Relaxed structures from a DFT study of P at the Σ9 (221)[1-10] symmetric tilt grain boundary in fcc Ir

They can include metastable forms and reference structures, such as a clean host or a free molecule. Learned potentials proposed many of the starting structures, and made any amorphous part.

A bicrystal and its third vector (Ir152P), relaxed in r2SCAN:
153
Lattice="5.4376 8.1564 0.006 -5.4376 8.1564 0.006 0 0.0185 25.0651" pbc="T T T"
Ir -3.4 6.169 0.539
Ir -0.679 6.169 0.539
Ir 2.04 6.17 0.548
Ir -0.681 14.326 0.548
Ir -4.759 8.352 1.173
Ir -2.039 8.353 1.165
Ir 0.68 8.352 1.167
Ir 3.398 8.351 1.168
Ir -0.68 2.531 1.711
Ir -3.398 10.686 1.731
Ir -0.68 10.686 1.725
Ir 2.04 10.687 1.717
Ir -2.039 4.753 2.396
Ir 0.682 4.753 2.405
Ir -2.039 12.91 2.413
Ir 0.677 12.909 2.405
Ir -3.398 7.017 3.048
Ir -0.681 7.017 3.048
Ir 2.039 7.018 3.06
Ir -0.68 15.174 3.06
Ir 0.677 1.137 3.674
Ir -2.039 9.294 3.675
Ir 0.682 9.294 3.674
Ir 3.398 9.294 3.675
Ir -0.678 3.389 4.297
Ir 2.039 3.392 4.312
Ir -0.68 11.548 4.312
Ir 2.037 11.545 4.303
Ir -2.039 5.648 4.94
Ir 0.68 5.661 4.974
Ir 3.398 5.661 4.976
Ir 0.679 13.817 4.974
Ir -3.4 7.948 5.594
Ir -0.679 7.948 5.594
Ir 2.04 7.95 5.609
Ir 4.756 7.95 5.603
Ir 0.68 2.033 6.245
Ir -2.039 10.195 6.243
Ir 0.679 10.19 6.245
Ir 3.398 10.191 6.242
Ir -0.684 4.283 6.863
Ir 2.037 4.286 6.882
Ir -0.678 12.442 6.882
Ir 2.043 12.439 6.869
Ir -2.039 6.547 7.446
Ir 0.683 6.569 7.504
Ir 3.398 6.571 7.505
Ir 0.676 14.726 7.504
Ir -3.402 8.827 8.164
Ir -0.676 8.827 8.158
Ir 2.04 8.837 8.188
Ir 4.757 8.838 8.188
Ir 0.669 2.94 8.793
Ir -2.039 11.103 8.797
Ir 0.69 11.096 8.793
Ir 3.398 11.085 8.81
Ir -3.403 5.207 9.41
Ir -0.676 5.207 9.41
Ir 2.036 5.222 9.437
Ir -0.677 13.378 9.437
Ir -2.039 7.431 10.01
Ir -4.786 7.47 10.075
Ir 0.707 7.47 10.081
Ir 3.398 7.484 10.103
Ir -0.68 1.545 10.796
Ir 2.039 9.701 10.802
Ir -3.427 9.758 10.759
Ir -0.651 9.758 10.753
Ir -2.039 3.866 11.311
Ir 0.683 3.866 11.307
Ir 0.676 12.023 11.307
Ir -2.039 12.083 11.31
Ir -3.421 6.016 11.989
Ir -0.658 6.016 11.989
Ir 2.034 6.074 11.984
Ir -0.675 14.23 11.984
P -2.039 8.258 12.074
Ir 0.655 2.04 13.11
Ir 0.703 10.197 13.11
Ir 3.398 10.175 13.09
Ir -2.04 10.338 13.12
Ir 2.045 7.99 13.727
Ir 4.751 7.99 13.721
Ir -3.466 7.953 13.797
Ir -0.613 7.953 13.797
Ir -2.039 5.655 14.308
Ir 0.681 5.661 14.295
Ir 3.398 5.67 14.282
Ir 0.678 13.818 14.295
Ir -0.68 3.434 14.97
Ir 2.03 3.437 14.985
Ir -0.671 11.593 14.985
Ir 2.038 11.59 14.976
Ir 0.678 1.179 15.639
Ir 0.681 9.336 15.639
Ir 3.398 9.33 15.627
Ir -2.039 9.335 15.676
Ir -3.396 7.042 16.285
Ir -0.683 7.042 16.285
Ir 2.041 7.052 16.251
Ir -0.682 15.209 16.251
Ir -2.039 4.79 16.884
Ir 0.677 4.795 16.891
Ir -2.039 12.956 16.888
Ir 0.681 12.952 16.891
Ir -0.685 2.529 17.556
Ir -3.403 10.685 17.563
Ir -0.676 10.685 17.557
Ir 2.044 10.686 17.562
Ir -4.761 8.396 18.197
Ir -2.039 8.392 18.198
Ir 0.682 8.396 18.191
Ir 3.398 8.399 18.183
Ir -3.4 6.148 18.833
Ir -0.679 6.148 18.833
Ir 2.039 6.15 18.818
Ir -0.68 14.307 18.818
Ir -2.039 3.909 19.459
Ir 0.68 3.907 19.461
Ir -2.039 12.063 19.456
Ir 0.679 12.064 19.461
Ir -0.681 1.621 20.083
Ir -3.4 9.778 20.095
Ir -0.679 9.778 20.089
Ir 2.04 9.777 20.089
Ir 3.398 7.509 20.747
Ir -4.76 7.509 20.75
Ir -2.039 7.508 20.754
Ir 0.681 7.509 20.756
Ir -3.399 5.253 21.389
Ir -0.68 5.253 21.389
Ir 2.04 5.253 21.387
Ir -0.681 13.409 21.387
Ir 0.678 2.976 22.007
Ir -2.039 11.131 22.005
Ir 0.681 11.133 22.007
Ir 3.398 11.133 22.01
Ir -3.398 8.868 22.664
Ir -0.68 8.868 22.658
Ir 2.04 8.868 22.658
Ir 4.757 8.868 22.658
Ir -2.039 6.646 23.342
Ir 0.682 6.646 23.343
Ir 3.398 6.647 23.336
Ir 0.677 14.802 23.343
Ir -0.679 4.308 23.895
Ir 2.039 4.312 23.895
Ir -0.681 12.468 23.895
Ir 2.038 12.465 23.901
Ir 0.681 2.129 24.518
Ir -2.039 10.287 24.518
Ir 0.677 10.285 24.518
Ir 3.398 10.283 24.517

A bicrystal and its third vector (Ir76P), relaxed in r2SCAN:
77
Lattice="5.4376 0 0 2.7188 8.1564 0.0123 0 0.0376 25.1719" pbc="T T T"
Ir 4.758 6.176 0.545
Ir 7.479 6.176 0.545
Ir 0.681 0.201 1.165
Ir 3.4 0.199 1.165
Ir 2.04 2.536 1.723
Ir 4.76 2.536 1.723
Ir 3.4 4.76 2.405
Ir 6.119 4.762 2.41
Ir 4.759 7.026 3.058
Ir 7.479 7.026 3.058
Ir 0.681 1.143 3.677
Ir 3.4 1.146 3.678
Ir 2.042 3.394 4.307
Ir 4.758 3.394 4.307
Ir 3.4 5.662 4.978
Ir 6.119 5.657 4.953
Ir 4.758 7.952 5.605
Ir 7.48 7.952 5.605
Ir 3.4 2.038 6.246
Ir 0.681 2.034 6.251
Ir 2.042 4.291 6.877
Ir 4.759 4.291 6.877
Ir 3.4 6.569 7.509
Ir 6.119 6.557 7.46
Ir 2.038 0.672 8.176
Ir 4.762 0.672 8.176
Ir 3.4 2.941 8.798
Ir 6.119 2.939 8.786
Ir 2.04 5.213 9.432
Ir 4.761 5.213 9.432
Ir 6.119 7.436 10.047
Ir 3.4 7.46 10.088
Ir 2.016 1.606 10.79
Ir 4.784 1.606 10.79
Ir 3.4 3.914 11.314
Ir 6.119 3.865 11.322
P 3.399 0.111 12.114
Ir 2.058 6.035 12.05
Ir 4.741 6.035 12.05
Ir 6.118 2.094 13.196
Ir 3.399 2.214 13.181
Ir 4.71 7.992 13.881
Ir 7.526 7.992 13.881
Ir 3.399 5.705 14.387
Ir 6.118 5.698 14.407
Ir 2.035 3.466 15.071
Ir 4.763 3.466 15.071
Ir 0.68 1.211 15.741
Ir 3.399 1.219 15.769
Ir 4.763 7.078 16.391
Ir 7.472 7.078 16.391
Ir 3.399 4.825 16.986
Ir 6.118 4.835 16.991
Ir 2.04 2.567 17.663
Ir 4.758 2.567 17.663
Ir 0.68 0.277 18.299
Ir 3.399 0.278 18.298
Ir 4.756 6.185 18.939
Ir 7.479 6.185 18.939
Ir 3.399 3.945 19.568
Ir 6.118 3.945 19.564
Ir 2.039 1.663 20.194
Ir 4.758 1.663 20.194
Ir 3.399 7.548 20.866
Ir 6.118 7.55 20.863
Ir 2.04 5.295 21.495
Ir 4.758 5.295 21.495
Ir 3.399 3.022 22.115
Ir 6.118 3.018 22.111
Ir 2.04 0.756 22.761
Ir 4.758 0.756 22.761
Ir 3.399 6.686 23.446
Ir 6.118 6.687 23.447
Ir 2.039 4.351 24.008
Ir 4.759 4.351 24.008
Ir 3.399 2.169 24.624
Ir 6.118 2.173 24.624

A bicrystal and its third vector (Ir38P), relaxed in r2SCAN:
39
Lattice="2.7188 0 0 0 8.1564 0.003 0.0003 0.0091 25.3247" pbc="T T T"
Ir 2.039 6.161 0.546
Ir 0.679 0.19 1.154
Ir 2.039 2.521 1.726
Ir 0.679 4.75 2.407
Ir 2.039 7.018 3.054
Ir 0.679 1.13 3.673
Ir 2.039 3.374 4.309
Ir 0.679 5.644 4.952
Ir 2.039 7.937 5.605
Ir 0.68 2.014 6.255
Ir 2.039 4.29 6.869
Ir 0.679 6.554 7.476
Ir 2.039 0.648 8.181
Ir 0.679 2.938 8.771
Ir 2.038 5.212 9.421
Ir 0.679 7.413 10.142
Ir 2.038 1.645 10.796
Ir 0.679 3.899 11.301
P 0.679 0.206 12.186
Ir 2.038 5.937 12.167
Ir 0.68 2.265 13.266
Ir 2.04 7.935 13.997
Ir 0.68 5.644 14.546
Ir 2.039 3.412 15.225
Ir 0.68 1.164 15.915
Ir 2.039 7.012 16.545
Ir 0.68 4.776 17.144
Ir 2.039 2.509 17.812
Ir 0.679 0.217 18.44
Ir 2.039 6.127 19.103
Ir 0.679 3.884 19.717
Ir 2.039 1.605 20.344
Ir 0.679 7.496 21.015
Ir 2.039 5.241 21.642
Ir 0.68 2.964 22.262
Ir 2.039 0.702 22.913
Ir 0.679 6.636 23.603
Ir 2.039 4.296 24.151
Ir 0.68 2.119 24.777
